Relaxed crystal structures

AuTe2Cl (Cmcm), relaxed in r2SCAN+rVV10:
{"group": "Cmcm", "cell": {"a": 3.991, "b": 12.252, "c": 8.853}, "sites": [["Au", "4a", 0, 0, 0], ["Te", "8f", 0, 0.6311, 0.0878], ["Cl", "4c", 0, 0.3276, 0.25]]}

AuTe2Cl (Cmcm), relaxed in r2SCAN+rVV10:
{"group": "Cmcm", "cell": {"a": 4.046, "b": 11.981, "c": 8.804}, "sites": [["Au", "4c", 0, 0.088, 0.25], ["Te", "8f", 0, 0.6102, 0.051], ["Cl", "4c", 0, 0.8373, 0.25]]}

NaAuCl2 (C2/m), relaxed in r2SCAN+rVV10:
{"group": "C2/m", "cell": {"a": 7.121, "b": 3.866, "c": 7.257, "beta": 96.75}, "sites": [["Au", "2a", 0, 0, 0], ["Na", "2d", 0, 0.5, 0.5], ["Cl", "4i", 0.1499, 0, 0.2958]]}

PdAu2Cl4 (P-1), relaxed in r2SCAN+rVV10:
{"group": "P-1", "cell": {"a": 4.396, "b": 6.686, "c": 6.151, "alpha": 89.61, "beta": 82.28, "gamma": 65.47}, "sites": [["Pd", "1a", 0, 0, 0], ["Au", "2i", -0.0537, 0.2452, 0.501], ["Cl", "2i", 0.6348, 0.3122, 0.2164], ["Cl", "2i", 0.7636, 0.7943, 0.2064]]}

Au3ScCl6 (R-3c), relaxed in r2SCAN+rVV10:
{"group": "R-3c", "cell": {"a": 6.103, "c": 44.067}, "sites": [["Sc", "6b", 0, 0, 0], ["Au", "18e", 0.6336, 0, 0.25], ["Cl", "36f", 0.3355, 0.9949, 0.0315]]}

PdAu2Cl4 (P-1), relaxed in r2SCAN+rVV10:
{"group": "P-1", "cell": {"a": 4.656, "b": 6.522, "c": 7.047, "alpha": 121.34, "beta": 98.12, "gamma": 63.42}, "sites": [["Pd", "1a", 0, 0, 0], ["Au", "1b", 0, 0, 0.5], ["Au", "1g", 0, 0.5, 0.5], ["Cl", "2i", 0.6438, 0.4455, 0.2367], ["Cl", "2i", 0.774, 0.8751, 0.1711]]}

PtAu2Cl4 (C2/m), relaxed in r2SCAN+rVV10:
{"group": "C2/m", "cell": {"a": 4.089, "b": 12.16, "c": 6.607, "beta": 94.76}, "sites": [["Pt", "2a", 0, 0, 0], ["Au", "4h", 0, 0.1267, 0.5], ["Cl", "8j", 0.2443, 0.3665, 0.7968]]}

PdAu2Cl4 (C2/m), relaxed in r2SCAN+rVV10:
{"group": "C2/m", "cell": {"a": 4.045, "b": 12.249, "c": 6.594, "beta": 94.2}, "sites": [["Pd", "2a", 0, 0, 0], ["Au", "4h", 0, 0.1246, 0.5], ["Cl", "8j", 0.2397, 0.3667, 0.7968]]}
